Relaxed crystal structures

MgCoGe (P4/nmm), no spin, relaxed in r2SCAN:
{"group": "P4/nmm", "origin": 2, "cell": {"a": 3.857, "c": 6.113}, "sites": [["Co", "2a", 0.75, 0.25, 0], ["Ge", "2c", 0.25, 0.25, 0.2242], ["Mg", "2c", 0.25, 0.25, 0.6815]]}

CoPS (P21/c), no spin, relaxed in r2SCAN:
{"group": "P2_1/c", "cell": {"a": 5.57, "b": 5.399, "c": 5.538, "beta": 104.26}, "sites": [["Co", "4e", 0.2529, 0.0051, 0.2483], ["P", "4e", 0.3565, 0.3807, 0.1452], ["S", "4e", 0.1547, 0.6212, 0.3423]]}
